Relaxed structures from a DFT study of Ga on Si's site at the coherent twin boundary on (111) in Si (Fd-3m)

They can include metastable forms, forms that only their symmetry keeps from distorting, and reference structures, such as a clean host or a free molecule. Many lattices were held, and may come from another functional. Learned potentials proposed many of the starting structures, and made any amorphous part.

A periodic cell with the fault and a point defect at one site (1 Ga and 287 Si atoms), relaxed in r2SCAN:
288
Lattice="11.54 -6.6626 0 0 13.3252 0 0 0 37.7229" pbc="T T T"
Si 5.765 -3.329 2.332
Si 9.617 -3.333 2.338
Si 0 0 2.342
Si 3.845 0 2.338
Si 7.693 0 2.339
Si 1.923 3.33 2.338
Si 5.775 3.334 2.332
Si 9.617 3.332 2.337
Si 0 6.657 2.332
Si 3.846 6.663 2.339
Si 7.694 6.663 2.337
Si 1.922 9.995 2.337
Si 7.687 -4.438 3.114
Si 1.923 -1.11 3.129
Si 5.768 -1.11 3.124
Si 9.616 -1.112 3.124
Si 0 2.221 3.13
Si 3.853 2.225 3.114
Si 7.695 2.222 3.124
Si 1.923 5.551 3.124
Si 5.771 5.553 3.124
Si 9.616 5.552 3.129
Si 0 8.876 3.114
Si 3.845 8.884 3.124
Si 7.688 -4.439 5.464
Si 5.767 -1.11 5.479
Si 9.616 -1.114 5.479
Si -0.001 2.214 5.485
Si 3.851 2.223 5.463
Si 7.695 2.221 5.479
Si 1.922 5.549 5.479
Si 5.772 5.552 5.479
Si 9.622 5.555 5.484
Si 0 8.877 5.463
Si 3.844 8.884 5.479
Si 1.917 12.217 5.484
Si 9.601 -5.544 6.267
Si 7.69 -2.222 6.263
Si 1.937 1.118 6.266
Si 5.77 1.112 6.264
Si 9.618 1.108 6.264
Si -0.001 4.437 6.268
Si 3.849 4.44 6.264
Si 7.697 4.443 6.267
Si 1.921 7.77 6.264
Si 5.769 7.775 6.264
Si -0.001 11.086 6.266
Si 3.842 11.106 6.267
Si 3.837 -2.217 8.621
Si 7.686 -2.215 8.617
Si 1.941 1.12 8.605
Si 5.779 1.112 8.617
Si 9.613 1.1 8.617
Si -0.001 4.43 8.622
Si 3.852 4.448 8.617
Si 7.701 4.445 8.621
Si 1.926 7.763 8.617
Si 5.76 7.774 8.617
Si 9.597 7.782 8.605
Si -0.001 11.082 8.605
Si 5.764 -3.329 9.405
Si 9.601 -3.335 9.4
Si 3.851 0.013 9.4
Si 7.693 -0.001 9.407
Si 1.938 3.328 9.4
Si 5.774 3.334 9.405
Si 9.625 3.319 9.399
Si 0 6.655 9.405
Si 3.846 6.662 9.407
Si 7.687 6.675 9.399
Si 1.913 9.981 9.4
Ga -0.001 13.324 9.42
Si 9.616 -3.343 11.774
Si 3.838 0.003 11.774
Si 7.693 -0.002 11.779
Si 11.539 -0.003 11.777
Si 1.923 3.321 11.774
Si 5.771 3.331 11.778
Si 9.624 3.335 11.773
Si 3.845 6.661 11.779
Si 7.701 6.666 11.774
Si 1.914 9.998 11.774
Si 5.768 9.993 11.777
Si -0.001 13.324 11.808
Si 7.696 -2.226 12.568
Si 1.915 1.105 12.59
Si 5.765 1.108 12.568
Si 9.616 1.113 12.567
Si -0.001 4.436 12.564
Si 3.843 4.438 12.568
Si 7.697 4.443 12.564
Si 1.921 7.776 12.568
Si 5.773 7.77 12.568
Si 9.623 7.767 12.59
Si -0.001 11.112 12.59
Si 3.842 11.105 12.564
Si 7.691 -2.223 14.921
Si 1.932 1.115 14.934
Si 5.769 1.11 14.922
Si 9.617 1.108 14.921
Si -0.001 4.438 14.918
Si 3.847 4.439 14.921
Si 7.695 4.441 14.918
Si 1.921 7.771 14.922
Si 5.769 7.773 14.922
Si 9.606 7.777 14.934
Si -0.001 11.092 14.934
Si 3.844 11.104 14.918
Si 5.768 -1.112 15.706
Si 9.616 -1.113 15.706
Si -0.001 2.218 15.71
Si 3.851 2.222 15.719
Si 7.693 2.22 15.706
Si 1.922 5.549 15.706
Si 5.77 5.551 15.706
Si 9.617 5.551 15.71
Si -0.001 8.876 15.719
Si 3.845 8.883 15.706
Si 7.687 8.885 15.719
Si 1.922 12.214 15.71
Si 5.769 -1.111 18.061
Si 9.616 -1.112 18.061
Si -0.001 2.221 18.064
Si 3.85 2.222 18.07
Si 7.693 2.22 18.061
Si 1.923 5.55 18.061
Si 5.77 5.551 18.061
Si 9.615 5.55 18.064
Si -0.001 8.877 18.07
Si 3.845 8.883 18.061
Si 7.688 8.885 18.07
Si 1.924 12.213 18.063
Si 9.615 -3.332 18.85
Si 3.846 -0.001 18.849
Si 7.693 -0.001 18.846
Si 1.923 3.33 18.849
Si 9.616 3.329 18.85
Si 3.846 6.661 18.846
Si 7.692 6.662 18.849
Si 1.923 9.992 18.849
Si -0.001 13.324 18.848
Si 5.773 3.332 18.852
Si -0.001 6.657 18.852
Si 5.766 9.995 18.852
Si 5.768 -3.33 21.205
Si 9.616 -3.331 21.204
Si 0 0 21.202
Si 3.847 0 21.204
Si 7.693 0 21.202
Si 1.923 3.331 21.204
Si 5.772 3.332 21.205
Si 9.616 3.331 21.204
Si 0 6.66 21.205
Si 3.846 6.662 21.202
Si 7.693 6.662 21.204
Si 1.923 9.993 21.204
Si 9.616 -5.553 21.988
Si 3.845 -2.221 21.99
Si 7.693 -2.221 21.988
Si 1.923 1.11 21.988
Si 5.77 1.11 21.988
Si 9.616 1.109 21.988
Si 0 4.44 21.99
Si 3.847 4.442 21.988
Si 7.694 4.442 21.991
Si 1.923 7.772 21.988
Si 5.769 7.773 21.988
Si 0 11.104 21.988
Si 9.617 -5.551 24.342
Si 3.846 -2.22 24.344
Si 7.693 -2.22 24.343
Si 1.924 1.111 24.342
Si 5.771 1.111 24.343
Si 9.617 1.111 24.343
Si 0 4.442 24.344
Si 3.847 4.443 24.343
Si 7.694 4.443 24.344
Si 1.924 7.774 24.343
Si 5.77 7.774 24.343
Si 0 11.105 24.342
Si 7.693 -4.441 25.127
Si 1.923 -1.109 25.127
Si 5.77 -1.109 25.127
Si 9.617 -1.11 25.127
Si 0 2.221 25.127
Si 3.847 2.222 25.127
Si 7.694 2.222 25.128
Si 1.924 5.553 25.127
Si 5.77 5.553 25.127
Si 9.617 5.553 25.128
Si 0 8.884 25.127
Si 3.847 8.884 25.127
Si 7.694 -4.44 27.479
Si 1.924 -1.108 27.48
Si 5.771 -1.109 27.48
Si 9.617 -1.109 27.48
Si 0.001 2.223 27.479
Si 3.847 2.223 27.479
Si 7.694 2.223 27.48
Si 1.924 5.554 27.48
Si 5.771 5.554 27.48
Si 9.617 5.554 27.48
Si 0.001 8.885 27.479
Si 3.847 8.885 27.48
Si 5.771 -3.33 28.268
Si 9.617 -3.33 28.268
Si 0.001 0.002 28.268
Si 3.847 0.002 28.268
Si 7.694 0.002 28.268
Si 1.924 3.333 28.268
Si 5.771 3.333 28.268
Si 9.617 3.333 28.268
Si 0.001 6.664 28.268
Si 3.847 6.664 28.268
Si 7.694 6.665 28.268
Si 1.924 9.996 28.268
Si 5.771 -3.329 30.641
Si 9.617 -3.329 30.641
Si 0.001 0.002 30.64
Si 3.848 0.003 30.641
Si 7.694 0.003 30.641
Si 1.924 3.334 30.641
Si 5.771 3.334 30.641
Si 9.618 3.334 30.641
Si 0.001 6.665 30.641
Si 3.848 6.665 30.641
Si 7.694 6.665 30.641
Si 1.924 9.996 30.641
Si 7.694 -4.439 31.43
Si 1.924 -1.108 31.429
Si 5.771 -1.108 31.429
Si 9.617 -1.108 31.429
Si 0.001 2.223 31.428
Si 3.847 2.223 31.43
Si 7.694 2.223 31.429
Si 1.924 5.555 31.429
Si 5.771 5.555 31.429
Si 9.618 5.555 31.429
Si 0.001 8.886 31.43
Si 3.847 8.886 31.429
Si 7.694 -4.44 33.782
Si 1.923 -1.108 33.781
Si 5.771 -1.108 33.782
Si 9.617 -1.108 33.782
Si 0.001 2.222 33.781
Si 3.847 2.223 33.782
Si 7.694 2.223 33.782
Si 1.924 5.554 33.782
Si 5.771 5.554 33.782
Si 9.618 5.555 33.781
Si 0.001 8.886 33.782
Si 3.847 8.885 33.782
Si 9.618 -5.55 34.567
Si 3.847 -2.218 34.564
Si 7.694 -2.219 34.567
Si 1.924 1.112 34.567
Si 5.771 1.112 34.567
Si 9.617 1.112 34.567
Si 0.001 4.443 34.564
Si 3.847 4.444 34.567
Si 7.695 4.444 34.564
Si 1.924 7.775 34.567
Si 5.771 7.775 34.567
Si 0.001 11.107 34.567
Si 9.617 -5.551 36.921
Si 3.845 -2.219 36.918
Si 7.694 -2.22 36.921
Si 1.923 1.111 36.921
Si 5.77 1.111 36.921
Si 9.617 1.111 36.921
Si 0 4.441 36.917
Si 3.847 4.443 36.921
Si 7.695 4.444 36.918
Si 1.924 7.774 36.921
Si 5.77 7.774 36.921
Si 0 11.106 36.921
Si 5.768 -3.329 37.702
Si 9.617 -3.33 37.706
Si 0 0.001 37.709
Si 3.847 0.001 37.706
Si 7.694 0.001 37.707
Si 1.923 3.332 37.706
Si 5.773 3.334 37.702
Si 9.617 3.333 37.706
Si 0 6.661 37.702
Si 3.847 6.664 37.707
Si 7.694 6.663 37.706
Si 1.924 9.995 37.706

A periodic cell with the fault and a point defect at one site (1 Ga and 287 Si atoms), relaxed in r2SCAN:
288
Lattice="11.54 -6.6626 0 0 13.3252 0 0 0 37.7229" pbc="T T T"
Si 5.77 -3.33 2.34
Si 9.611 -3.328 2.327
Si 0.001 0.001 2.338
Si 3.846 0.001 2.338
Si 7.693 0.001 2.34
Si 1.923 3.331 2.338
Si 5.776 3.335 2.327
Si 9.617 3.332 2.34
Si 0 6.662 2.34
Si 3.847 6.662 2.34
Si 7.694 6.663 2.34
Si 1.923 9.988 2.327
Si 7.694 -4.44 3.124
Si 11.53 -4.435 3.113
Si 5.769 -1.109 3.127
Si 9.616 -1.111 3.124
Si 3.857 2.227 3.113
Si 7.693 2.222 3.125
Si 1.923 5.552 3.126
Si 5.771 5.552 3.124
Si 9.618 5.553 3.127
Si 0.001 8.884 3.124
Si 3.846 8.884 3.124
Si 1.923 12.204 3.113
Si 7.699 -4.442 5.48
Si 1.924 -1.1 5.46
Si 5.769 -1.108 5.483
Si 9.622 -1.112 5.481
Si 0.008 2.219 5.46
Si 3.841 2.219 5.46
Si 7.689 2.22 5.481
Si 1.924 5.552 5.482
Si 5.767 5.551 5.48
Si 9.62 5.555 5.482
Si 0.001 8.89 5.48
Si 3.847 8.89 5.48
Si 1.924 1.113 6.236
Si 9.626 -5.548 6.269
Si 3.841 -2.213 6.268
Si 7.695 -2.22 6.266
Si 5.762 1.114 6.27
Si 9.618 1.112 6.262
Si 0.003 4.435 6.27
Si 3.845 4.436 6.269
Si 7.694 4.443 6.265
Si 1.924 7.776 6.266
Si 5.771 7.775 6.262
Si 0.007 11.112 6.269
Si 3.862 -2.216 8.624
Si 7.7 -2.221 8.619
Ga 1.925 1.113 8.606
Si 5.776 1.101 8.625
Si 9.618 1.113 8.614
Si 7.689 4.441 8.619
Si 11.529 4.447 8.625
Si 0.01 4.455 8.626
Si 3.839 4.455 8.625
Si 1.925 7.782 8.619
Si 5.772 7.776 8.614
Si 9.614 7.763 8.625
Si 5.777 -3.336 9.405
Si 9.626 -3.334 9.406
Si 3.869 -0.009 9.421
Si 7.705 0.002 9.405
Si 11.538 0.012 9.405
Si 5.763 3.329 9.406
Si 9.612 3.326 9.405
Si 1.925 3.358 9.422
Si 3.852 6.675 9.405
Si 7.685 6.664 9.405
Si 11.522 6.654 9.421
Si 1.925 10.006 9.406
Si 5.772 -3.329 11.777
Si 9.621 -3.33 11.779
Si 3.86 -0.003 11.779
Si 7.695 0.003 11.777
Si 1.925 3.347 11.78
Si 5.769 3.332 11.779
Si 9.619 3.334 11.777
Si 0.001 6.666 11.777
Si 3.849 6.666 11.778
Si 7.695 6.666 11.777
Si 11.531 6.659 11.779
Si 1.925 10 11.779
Si 9.617 -5.55 12.577
Si 3.85 -2.218 12.577
Si 7.697 -2.219 12.569
Si 1.925 1.113 12.557
Si 5.773 1.112 12.578
Si 9.618 1.114 12.57
Si 0.002 4.446 12.577
Si 3.848 4.446 12.577
Si 7.693 4.444 12.569
Si 1.925 7.778 12.569
Si 5.772 7.776 12.571
Si 0 11.107 12.577
Si 9.615 -5.548 14.927
Si 3.848 -2.222 14.926
Si 7.694 -2.218 14.922
Si 11.538 -2.217 14.927
Si 1.925 1.113 14.91
Si 5.774 1.115 14.927
Si 9.618 1.113 14.923
Si 3.851 4.445 14.927
Si 7.696 4.444 14.922
Si 1.925 7.775 14.922
Si 5.771 7.775 14.924
Si 0.002 11.103 14.927
Si 7.693 -4.438 15.712
Si 1.925 -1.106 15.707
Si 5.771 -1.108 15.709
Si 9.616 -1.107 15.712
Si 0.003 2.222 15.707
Si 3.846 2.222 15.707
Si 7.697 2.225 15.712
Si 1.925 5.554 15.709
Si 5.774 5.555 15.712
Si 9.618 5.555 15.709
Si 0.002 8.884 15.712
Si 3.848 8.884 15.712
Si 7.693 -4.44 18.065
Si 1.924 -1.109 18.061
Si 5.77 -1.109 18.063
Si 9.616 -1.109 18.065
Si 0.001 2.222 18.062
Si 3.847 2.222 18.062
Si 7.695 2.223 18.065
Si 1.924 5.553 18.064
Si 5.772 5.554 18.065
Si 9.617 5.553 18.063
Si 0.001 8.883 18.065
Si 3.847 8.883 18.065
Si 9.618 -3.33 18.848
Si 0.001 0.001 18.848
Si 3.847 0.001 18.848
Si 1.924 3.332 18.848
Si 5.77 3.332 18.848
Si 1.924 9.995 18.848
Si 5.77 -3.33 18.85
Si 7.693 0.002 18.85
Si 9.618 3.333 18.85
Si 0.001 6.663 18.85
Si 3.847 6.663 18.85
Si 7.695 6.664 18.85
Si 5.769 -3.331 21.204
Si 9.617 -3.332 21.203
Si 0 0 21.202
Si 3.846 0 21.203
Si 7.693 0 21.204
Si 1.923 3.331 21.203
Si 5.769 3.331 21.203
Si 9.617 3.331 21.204
Si 0 6.662 21.204
Si 3.846 6.662 21.204
Si 7.693 6.662 21.204
Si 1.923 9.994 21.203
Si 9.617 -5.552 21.988
Si 3.846 -2.221 21.988
Si 7.693 -2.221 21.988
Si 1.923 1.11 21.988
Si 5.769 1.11 21.988
Si 9.616 1.11 21.988
Si 0 4.441 21.988
Si 3.846 4.441 21.988
Si 7.693 4.441 21.988
Si 1.923 7.773 21.988
Si 5.77 7.773 21.989
Si 0 11.104 21.988
Si 7.692 -2.223 24.342
Si 1.922 1.109 24.342
Si 5.769 1.109 24.342
Si 9.616 1.109 24.343
Si -0.001 4.44 24.342
Si 3.846 4.44 24.342
Si 7.692 4.44 24.342
Si 1.922 7.772 24.343
Si 5.769 7.772 24.343
Si 9.616 7.771 24.342
Si -0.001 11.103 24.343
Si 3.845 11.103 24.343
Si 5.769 -1.112 25.127
Si 9.616 -1.112 25.127
Si -0.001 2.219 25.127
Si 3.846 2.219 25.127
Si 7.692 2.219 25.127
Si 1.922 5.551 25.127
Si 5.769 5.551 25.127
Si 9.616 5.551 25.127
Si -0.001 8.882 25.127
Si 3.846 8.882 25.127
Si 7.692 8.882 25.127
Si 1.922 12.213 25.127
Si 11.538 -4.444 27.479
Si 5.768 -1.113 27.479
Si 9.615 -1.113 27.479
Si 3.845 2.218 27.479
Si 7.692 2.219 27.479
Si 11.538 2.219 27.479
Si 1.922 5.55 27.479
Si 5.768 5.55 27.479
Si 9.615 5.55 27.479
Si 3.845 8.881 27.479
Si 7.692 8.881 27.479
Si 1.922 12.212 27.479
Si 9.615 -3.334 28.268
Si 3.845 -0.002 28.267
Si 7.692 -0.002 28.267
Si 11.538 -0.002 28.267
Si 1.922 3.329 28.267
Si 5.768 3.329 28.268
Si 9.615 3.329 28.267
Si 3.845 6.66 28.267
Si 7.692 6.66 28.267
Si 11.539 6.66 28.267
Si 1.922 9.992 28.268
Si 5.768 9.991 28.267
Si 9.615 -3.334 30.641
Si 3.844 -0.003 30.64
Si 7.691 -0.003 30.64
Si 11.538 -0.003 30.64
Si 1.921 3.328 30.64
Si 5.768 3.328 30.641
Si 9.615 3.328 30.64
Si 3.845 6.66 30.64
Si 7.691 6.66 30.64
Si 11.539 6.66 30.64
Si 1.921 9.991 30.641
Si 5.768 9.991 30.64
Si 11.538 -4.445 31.429
Si 5.768 -1.113 31.428
Si 9.615 -1.113 31.429
Si 3.845 2.218 31.429
Si 7.692 2.218 31.429
Si 11.538 2.218 31.429
Si 1.921 5.549 31.427
Si 5.768 5.549 31.429
Si 9.615 5.55 31.427
Si 3.845 8.881 31.429
Si 7.691 8.881 31.429
Si 1.921 12.212 31.429
Si 11.539 -4.444 33.782
Si 5.768 -1.112 33.779
Si 9.615 -1.112 33.781
Si 3.845 2.219 33.782
Si 7.692 2.219 33.781
Si 11.538 2.218 33.782
Si 1.922 5.549 33.779
Si 5.769 5.55 33.782
Si 9.616 5.551 33.779
Si 3.845 8.881 33.782
Si 7.691 8.881 33.782
Si 1.922 12.213 33.782
Si 7.69 -2.222 34.563
Si 11.539 -2.223 34.566
Si 1.922 1.108 34.567
Si 5.769 1.108 34.565
Si 9.615 1.108 34.567
Si 3.845 4.44 34.566
Si 7.694 4.44 34.563
Si 11.538 4.439 34.566
Si 1.922 7.769 34.563
Si 5.768 7.771 34.567
Si 9.615 7.771 34.566
Si 3.845 11.102 34.566
Si 7.689 -2.22 36.917
Si 1.923 1.109 36.922
Si 5.77 1.11 36.92
Si 9.616 1.11 36.922
Si -0.001 4.441 36.92
Si 3.846 4.441 36.92
Si 7.696 4.443 36.917
Si 1.923 7.768 36.917
Si 5.769 7.772 36.922
Si 9.615 7.772 36.92
Si -0.001 11.103 36.92
Si 3.846 11.103 36.92
Si 9.612 -3.33 37.698
Si 3.847 -0.002 37.706
Si 7.692 -0.001 37.707
Si 1.922 3.331 37.706
Si 5.774 3.333 37.698
Si 9.616 3.33 37.707
Si -0.001 6.661 37.707
Si 3.846 6.661 37.707
Si 7.693 6.662 37.707
Si 11.538 6.661 37.706
Si 1.923 9.988 37.698
Si 5.769 9.993 37.707

A periodic cell with the fault and a point defect at one site (1 Ga and 287 Si atoms), relaxed in r2SCAN:
288
Lattice="11.54 -6.6626 0 0 13.3252 0 0 0 37.7229" pbc="T T T"
Si 5.768 -3.331 2.341
Si 9.612 -3.33 2.323
Si 0.005 0.002 2.345
Si 3.842 0.002 2.345
Si 7.692 0 2.34
Si 1.923 3.323 2.345
Si 5.775 3.333 2.323
Si 9.618 3.332 2.341
Si 0 6.659 2.34
Si 3.846 6.659 2.34
Si 7.695 6.662 2.34
Si 1.923 9.987 2.323
Si 7.693 -4.441 3.125
Si 11.524 -4.434 3.125
Si 5.767 -1.11 3.128
Si 9.615 -1.113 3.125
Si 3.863 2.228 3.125
Si 7.693 2.222 3.125
Si 1.923 5.547 3.127
Si 5.772 5.55 3.125
Si 9.62 5.553 3.128
Si 0.002 8.881 3.124
Si 3.845 8.881 3.125
Si 1.924 12.195 3.125
Si 11.521 -4.432 5.467
Si 5.761 -1.107 5.484
Si 9.611 -1.106 5.481
Si 3.866 2.231 5.467
Si 7.703 2.221 5.481
Si 11.538 2.21 5.481
Si 1.924 5.54 5.483
Si 5.777 5.557 5.481
Si 9.627 5.556 5.483
Si 3.85 8.873 5.481
Si 7.685 8.884 5.481
Si 1.924 12.19 5.466
Si 9.612 -5.54 6.257
Si 7.688 -2.219 6.263
Si 11.526 -2.225 6.258
Ga 1.924 1.109 6.263
Si 5.775 1.123 6.257
Si 9.617 1.108 6.264
Si 3.862 4.438 6.257
Si 7.7 4.443 6.263
Si 1.924 7.765 6.263
Si 5.771 7.771 6.264
Si 0.01 11.091 6.257
Si 3.837 11.091 6.257
Si 9.626 -5.556 8.613
Si 3.845 -2.215 8.613
Si 7.694 -2.222 8.617
Si 1.924 1.108 8.635
Si 5.763 1.107 8.613
Si 9.617 1.109 8.617
Si 0.006 4.434 8.614
Si 3.842 4.434 8.613
Si 7.695 4.44 8.617
Si 1.924 7.771 8.617
Si 5.771 7.772 8.617
Si 0.003 11.11 8.613
Si 5.767 -3.331 9.405
Si 9.62 -3.334 9.406
Si 0.009 0.003 9.424
Si 3.839 0.003 9.424
Si 7.69 0.001 9.405
Si 1.924 3.32 9.424
Si 5.769 3.329 9.405
Si 9.622 3.332 9.405
Si 0.001 6.656 9.405
Si 3.848 6.656 9.405
Si 7.698 6.664 9.405
Si 1.924 9.995 9.405
Si 5.771 -3.333 11.778
Si 9.619 -3.334 11.78
Si 3.855 -0.005 11.79
Si 7.694 -0.001 11.779
Si 1.925 3.338 11.79
Si 5.77 3.329 11.779
Si 9.618 3.33 11.778
Si 0.001 6.661 11.779
Si 3.848 6.661 11.779
Si 7.695 6.661 11.778
Si 11.534 6.657 11.79
Si 1.924 9.994 11.779
Si 7.695 -2.223 12.569
Si 1.925 1.109 12.569
Si 5.774 1.109 12.576
Si 9.618 1.109 12.569
Si 0 4.442 12.576
Si 3.85 4.442 12.576
Si 7.694 4.44 12.569
Si 1.925 7.773 12.569
Si 5.771 7.772 12.569
Si 9.615 7.772 12.576
Si 0 11.1 12.576
Si 3.849 11.1 12.576
Si 9.616 -5.551 14.927
Si 7.694 -2.221 14.922
Si 1.925 1.11 14.921
Si 5.773 1.111 14.927
Si 9.618 1.11 14.922
Si -0.001 4.442 14.926
Si 3.851 4.442 14.926
Si 7.695 4.441 14.922
Si 1.925 7.772 14.922
Si 5.771 7.772 14.922
Si 0.002 11.101 14.927
Si 3.847 11.101 14.926
Si 7.693 -4.441 15.71
Si 1.925 -1.111 15.709
Si 5.771 -1.111 15.709
Si 9.616 -1.11 15.71
Si 0.001 2.22 15.709
Si 3.848 2.22 15.709
Si 7.696 2.221 15.71
Si 1.925 5.551 15.708
Si 5.773 5.552 15.71
Si 9.618 5.551 15.708
Si 0.001 8.881 15.71
Si 3.848 8.881 15.71
Si 7.693 -4.441 18.064
Si 1.924 -1.11 18.063
Si 5.771 -1.11 18.063
Si 9.616 -1.11 18.064
Si 0.001 2.221 18.063
Si 3.847 2.221 18.063
Si 7.695 2.222 18.064
Si 1.924 5.552 18.063
Si 5.772 5.553 18.064
Si 9.617 5.552 18.063
Si 0.001 8.882 18.064
Si 3.847 8.882 18.064
Si 5.77 -3.331 18.849
Si 9.617 -3.331 18.848
Si 0.001 0 18.848
Si 3.847 0 18.848
Si 7.694 0.001 18.849
Si 1.924 3.331 18.848
Si 5.771 3.332 18.848
Si 9.618 3.332 18.849
Si 0.001 6.662 18.849
Si 3.848 6.662 18.849
Si 7.695 6.663 18.849
Si 1.924 9.994 18.848
Si 5.77 -3.331 21.203
Si 9.617 -3.331 21.203
Si 0 0.001 21.202
Si 3.847 0.001 21.203
Si 7.693 0.001 21.203
Si 1.923 3.332 21.202
Si 5.77 3.332 21.203
Si 9.617 3.332 21.203
Si 0 6.663 21.203
Si 3.847 6.663 21.203
Si 7.694 6.663 21.203
Si 1.923 9.994 21.203
Si 9.617 -5.551 21.988
Si 3.846 -2.22 21.988
Si 7.693 -2.22 21.988
Si 1.923 1.111 21.987
Si 5.77 1.111 21.988
Si 9.617 1.111 21.988
Si 0 4.442 21.988
Si 3.847 4.442 21.988
Si 7.693 4.442 21.988
Si 1.923 7.774 21.988
Si 5.77 7.774 21.988
Si 0 11.105 21.988
Si 9.616 -5.551 24.342
Si 3.846 -2.22 24.342
Si 7.693 -2.22 24.342
Si 1.923 1.111 24.342
Si 5.769 1.111 24.342
Si 9.616 1.111 24.342
Si -0.001 4.443 24.342
Si 3.846 4.443 24.342
Si 7.693 4.443 24.342
Si 1.923 7.774 24.342
Si 5.769 7.774 24.342
Si -0.001 11.105 24.342
Si 7.693 -4.441 25.127
Si 1.923 -1.109 25.126
Si 5.769 -1.11 25.127
Si 9.616 -1.11 25.127
Si -0.001 2.222 25.126
Si 3.846 2.222 25.126
Si 7.693 2.222 25.127
Si 1.923 5.553 25.126
Si 5.769 5.553 25.127
Si 9.616 5.553 25.127
Si -0.001 8.884 25.127
Si 3.846 8.884 25.127
Si 7.692 -4.441 27.479
Si 11.539 -4.441 27.478
Si 1.922 -1.109 27.478
Si 5.769 -1.109 27.479
Si 9.616 -1.109 27.479
Si 3.846 2.222 27.478
Si 7.692 2.222 27.479
Si 1.922 5.553 27.479
Si 5.769 5.553 27.479
Si 9.615 5.553 27.479
Si -0.001 8.885 27.479
Si 3.845 8.885 27.479
Si 5.769 -3.33 28.268
Si 9.616 -3.33 28.268
Si -0.001 0.001 28.267
Si 3.845 0.001 28.267
Si 7.692 0.001 28.267
Si 1.922 3.332 28.267
Si 5.769 3.332 28.268
Si 9.616 3.332 28.267
Si -0.001 6.664 28.267
Si 3.846 6.664 28.268
Si 7.692 6.664 28.268
Si 1.922 9.995 28.268
Si 5.768 -3.33 30.64
Si 9.615 -3.33 30.641
Si -0.001 0.002 30.639
Si 3.845 0.002 30.639
Si 7.692 0.001 30.64
Si 11.538 0.001 30.64
Si 1.922 3.332 30.639
Si 5.769 3.332 30.641
Si 9.615 3.332 30.64
Si 3.845 6.664 30.64
Si 7.692 6.664 30.64
Si 1.922 9.995 30.641
Si 7.692 -4.441 31.43
Si 11.539 -4.441 31.429
Si 1.922 -1.109 31.43
Si 5.768 -1.109 31.427
Si 9.615 -1.109 31.429
Si 3.845 2.222 31.43
Si 7.692 2.222 31.429
Si 11.538 2.222 31.429
Si 1.922 5.552 31.427
Si 5.768 5.553 31.43
Si 9.616 5.554 31.427
Si 3.845 8.885 31.43
Si 7.692 -4.441 33.782
Si 1.922 -1.109 33.782
Si 5.767 -1.109 33.778
Si 9.615 -1.11 33.782
Si -0.001 2.221 33.782
Si 3.845 2.221 33.782
Si 7.692 2.221 33.782
Si 11.539 2.221 33.782
Si 1.922 5.551 33.778
Si 5.769 5.553 33.782
Si 9.617 5.554 33.778
Si 3.846 8.884 33.782
Si 9.616 -5.552 34.567
Si 3.846 -2.22 34.567
Si 7.689 -2.219 34.562
Si 1.922 1.111 34.57
Si 5.768 1.111 34.566
Si 9.615 1.111 34.568
Si -0.001 4.442 34.566
Si 3.845 4.442 34.567
Si 7.695 4.444 34.563
Si 11.538 4.443 34.566
Si 1.922 7.77 34.562
Si 5.769 7.773 34.568
Si 9.617 -5.553 36.921
Si 3.845 -2.221 36.921
Si 7.688 -2.219 36.915
Si 1.923 1.11 36.925
Si 5.768 1.11 36.921
Si 9.616 1.11 36.923
Si 0 4.44 36.921
Si 3.845 4.44 36.921
Si 7.697 4.444 36.915
Si 1.923 7.767 36.915
Si 5.769 7.773 36.923
Si 0 11.104 36.921
Si 5.768 -3.331 37.708
Si 9.61 -3.328 37.697
Si -0.001 -0.001 37.712
Si 3.846 -0.001 37.712
Si 7.691 0 37.708
Si 1.922 3.331 37.713
Si 5.776 3.334 37.697
Si 9.617 3.332 37.708
Si -0.001 6.661 37.707
Si 3.846 6.661 37.707
Si 7.694 6.663 37.708
Si 1.923 9.986 37.697
